Relaxed structures: I4/mmm SrGa4(112) on Pm-3m ScAl3(100)

2 cells of SrGa4(112) on 5 of ScAl3(100), with [3-1-1] along [012]; the film is strained by +4.6% and +3.5% in the plane and −2.2% along its normal. The learned potential PET-MAD placed the film on the substrate, for up to three pairs of terminations. DFT then relaxed up to 6 Å on each side of the interface, with the rest of the substrate held and the rest of the film rigid, and the same atoms of each slab alone.

The interface (45 Al, 40 Ga, 15 Sc and 10 Sr atoms), relaxed in r2SCAN+rVV10:
110
Lattice="4.0794 8.1589 0 -8.1589 4.0794 0 0 0 38.4" pbc="T T F"
Sc 0 0.003 7.38
Al -2.04 2.045 7.358
Sc -4.08 4.083 7.38
Sc 0 4.083 7.38
Al -6.12 6.124 7.358
Al -2.04 6.124 7.358
Al 2.039 6.124 7.358
Sc -4.08 8.162 7.38
Sc 0 8.162 7.38
Al -2.04 10.204 7.358
Al -4.079 2.043 9.386
Al 0 2.043 9.386
Al -6.117 4.086 9.387
Al -2.038 4.086 9.387
Al 2.042 4.086 9.387
Al -4.079 6.122 9.386
Al 0 6.122 9.386
Al -2.038 8.165 9.387
Al 2.042 8.165 9.387
Al -4.079 10.202 9.386
Sc 0 0.001 11.461
Al -2.039 2.042 11.454
Sc -4.08 4.08 11.461
Sc 0 4.08 11.461
Al -6.118 6.121 11.454
Al -2.039 6.121 11.454
Al 2.041 6.121 11.454
Sc -4.08 8.16 11.461
Sc 0 8.16 11.461
Al -2.039 10.201 11.454
Al -4.081 2.045 13.509
Al 0.01 2.029 13.493
Al -6.128 4.077 13.511
Al -2.044 4.083 13.49
Al -4.077 6.13 13.513
Al -0.01 6.121 13.499
Al -6.105 8.159 13.506
Al -2.044 8.164 13.524
Al 2.04 8.153 13.514
Al -4.075 10.193 13.516
Sc -0.013 0.008 15.533
Sc -4.079 4.106 15.508
Sc 0.009 4.052 15.466
Sc 0.019 8.162 15.525
Al -2.066 2.044 15.572
Al -6.127 6.123 15.609
Al -2.03 6.116 15.563
Al 2.039 6.114 15.585
Sc -4.096 8.143 15.599
Al -2.023 10.201 15.606
Al -2.038 4.091 17.503
Al -0.008 6.042 17.515
Al -4.079 10.191 17.514
Al -0.048 2.078 17.593
Al -6.048 4.099 17.558
Al -1.967 8.097 17.611
Al -4.083 2.11 17.7
Al 1.944 4.055 17.708
Al -4.057 6.093 17.701
Al 1.9 8.224 17.736
Ga -4.001 12.067 19.291
Ga -1.828 5.942 19.459
Ga -6.408 6.165 19.696
Ga -0.448 8.417 19.848
Ga -5.334 3.107 19.961
Ga 0.779 5.192 19.986
Sr -3.92 8.592 20.233
Sr -1.866 2.526 20.328
Ga 1.949 7.417 20.578
Ga -3.998 5.281 20.695
Ga 0.894 3.445 21.959
Ga -1.226 9.644 22.046
Sr -7.393 4.152 22.615
Ga 2.314 5.643 22.664
Sr -1.26 6.189 22.668
Ga -4.844 6.739 22.748
Ga -3.789 3.576 22.762
Ga 1.25 8.8 22.76
Ga -1.272 2.767 23.391
Ga -3.356 8.914 23.375
Ga -4.794 5.01 24.679
Ga 1.325 7.05 24.679
Ga -1.228 1.022 25.346
Sr 1.299 3.625 25.336
Ga -2.3 4.187 25.325
Ga -3.268 7.141 25.346
Sr -0.741 9.744 25.336
Ga -4.339 10.306 25.325
Ga -6.889 4.277 25.992
Ga -0.769 6.317 25.992
Ga -2.117 2.497 27.354
Ga -4.157 8.616 27.354
Sr -4.251 5.173 27.892
Sr 1.869 7.212 27.892
Ga 0.366 1.586 28.048
Ga -1.674 7.705 28.048
Ga -0.661 4.692 28.061
Ga -2.7 10.812 28.061
Ga 1.803 3.784 28.508
Ga -0.237 9.903 28.508
Ga -7.823 3.994 30.264
Ga -1.703 6.034 30.264
Ga -5.357 2.919 30.644
Ga 0.762 4.958 30.644
Sr -1.84 2.581 30.669
Ga -6.496 6.332 30.659
Ga -0.377 8.371 30.659
Sr -3.88 8.7 30.669
Ga -4.199 5.201 31.09
Ga 1.92 7.241 31.09

The strained slab of I4/mmm SrGa4(112) alone (40 Ga and 10 Sr atoms), relaxed in r2SCAN+rVV10:
50
Lattice="4.0794 8.1589 0 -8.1589 4.0794 0 0 0 25.6" pbc="T T F"
Ga -7.433 4.114 7.016
Ga -1.314 6.154 7.016
Sr -1.631 2.652 7.458
Ga -5.129 2.981 7.468
Ga 0.99 5.021 7.468
Ga -6.271 6.406 7.474
Ga -0.152 8.446 7.474
Sr -3.67 8.771 7.458
Ga -3.794 5.326 7.845
Ga 2.325 7.366 7.845
Ga 0.854 3.484 9.61
Ga -1.186 9.603 9.61
Ga -4.823 6.681 10.05
Ga 1.296 8.721 10.05
Ga -3.803 3.636 10.059
Ga 2.316 5.676 10.059
Sr -7.379 4.135 10.236
Sr -1.26 6.175 10.236
Ga -1.366 2.729 10.78
Ga -3.406 8.848 10.78
Ga -4.745 5.027 12.14
Ga 1.374 7.066 12.14
Ga -1.178 1.038 12.807
Sr 1.348 3.641 12.798
Ga -2.25 4.203 12.787
Ga -3.218 7.157 12.807
Sr -0.692 9.761 12.798
Ga -4.29 10.322 12.787
Ga -6.839 4.293 13.453
Ga -0.72 6.333 13.453
Ga -2.068 2.513 14.815
Ga -4.107 8.632 14.815
Sr -4.201 5.189 15.354
Sr 1.918 7.228 15.354
Ga 0.415 1.602 15.509
Ga -0.611 4.709 15.522
Ga -1.625 7.721 15.509
Ga -2.651 10.828 15.522
Ga 1.852 3.8 15.97
Ga -0.188 9.919 15.97
Ga -7.773 4.01 17.726
Ga -1.654 6.05 17.726
Sr -1.79 2.597 18.131
Ga -5.307 2.935 18.105
Ga 0.812 4.975 18.105
Ga -6.447 6.348 18.12
Ga -0.328 8.388 18.12
Sr -3.83 8.716 18.131
Ga -4.15 5.217 18.551
Ga 1.969 7.257 18.551

The interface (45 Al, 40 Ga, 15 Sc and 10 Sr atoms), relaxed in r2SCAN+rVV10:
110
Lattice="4.0794 8.1589 0 -8.1589 4.0794 0 0 0 38.4" pbc="T T F"
Al 0.001 2.037 7.324
Al -6.121 4.082 7.324
Al -2.042 4.082 7.324
Al 2.038 4.082 7.324
Al -4.079 6.117 7.324
Al 0.001 6.117 7.324
Al -2.042 8.161 7.324
Al 2.038 8.161 7.324
Al -4.079 10.196 7.324
Al 0.001 10.196 7.324
Al -2.041 2.041 9.366
Sc -4.081 4.078 9.424
Sc -0.002 4.078 9.424
Al -6.12 6.12 9.366
Al -2.041 6.12 9.366
Al 2.039 6.12 9.366
Sc -4.081 8.158 9.424
Sc -0.002 8.158 9.424
Sc 4.077 8.158 9.424
Al -2.041 10.2 9.366
Al -0.002 2.039 11.454
Al -6.119 4.08 11.454
Al -2.039 4.08 11.454
Al 2.04 4.08 11.454
Al -4.082 6.118 11.454
Al -0.002 6.118 11.454
Al -2.039 8.159 11.454
Al 2.04 8.159 11.454
Al -4.082 10.198 11.454
Al -0.002 10.198 11.454
Al -2.049 2.033 13.504
Sc -4.08 4.095 13.49
Sc -0.003 4.072 13.496
Al -6.119 6.119 13.507
Al -2.041 6.117 13.506
Al 2.036 6.103 13.505
Sc -0.004 8.142 13.506
Sc -4.075 8.155 13.499
Al -2.035 10.2 13.491
Sc -4.078 12.23 13.508
Al -6.103 4.063 15.541
Al 2.034 8.136 15.534
Al -0.01 10.201 15.512
Al 0.007 2.034 15.566
Al -2.035 4.08 15.552
Al 2.041 4.081 15.578
Al -4.08 6.144 15.574
Al 0.008 6.079 15.564
Al -2.05 8.152 15.572
Al -4.087 10.168 15.569
Al -2.074 1.989 17.47
Al -6.1 6.118 17.488
Sc 0.008 8.144 17.521
Sc -4.058 4.069 17.552
Al -2.037 6.111 17.602
Al 1.983 6.06 17.589
Sc 4.041 8.117 17.574
Al -1.989 10.249 17.589
Sc -0.067 4.005 17.699
Sc -3.999 8.202 17.693
Ga 0.052 10.099 19.51
Ga -6.063 7.963 19.566
Ga -2.32 3.909 19.811
Ga -3.628 6.577 19.905
Ga 2.491 8.883 19.863
Ga -4.568 10.246 19.853
Sr -6.174 4.461 20.372
Sr -0.009 6.412 20.403
Ga -2.169 9.036 20.436
Ga -0.052 3.069 20.758
Ga -3.359 5.305 22.112
Ga 2.716 7.356 22.072
Sr -3.466 1.867 22.704
Ga -1.961 7.493 22.736
Sr -5.468 8.022 22.747
Ga -2.969 10.542 22.691
Ga 0.074 1.341 22.773
Ga -0.935 4.49 22.819
Ga -5.543 4.536 23.426
Ga 0.57 6.657 23.467
Ga -0.866 2.777 24.744
Ga -2.906 8.896 24.744
Ga -5.459 2.868 25.411
Ga 0.661 4.907 25.411
Sr -2.932 5.471 25.401
Ga -6.53 6.033 25.39
Sr 3.187 7.511 25.401
Ga -0.411 8.073 25.39
Ga -2.96 2.044 26.057
Ga -5 8.163 26.057
Ga -6.348 4.343 27.419
Ga -0.229 6.383 27.419
Sr -0.323 2.939 27.957
Sr -2.362 9.058 27.957
Ga -3.865 3.432 28.113
Ga 2.254 5.471 28.113
Ga -4.891 6.538 28.126
Ga 1.228 8.578 28.126
Ga -2.428 5.63 28.573
Ga 3.691 7.67 28.573
Ga -5.934 7.88 30.33
Ga 0.185 9.919 30.33
Ga -2.568 4.098 30.724
Sr -6.071 4.427 30.735
Sr 0.049 6.467 30.735
Ga -3.468 6.804 30.709
Ga 2.651 8.844 30.709
Ga -4.608 10.217 30.724
Ga -0.271 2.967 31.155
Ga -2.311 9.087 31.155
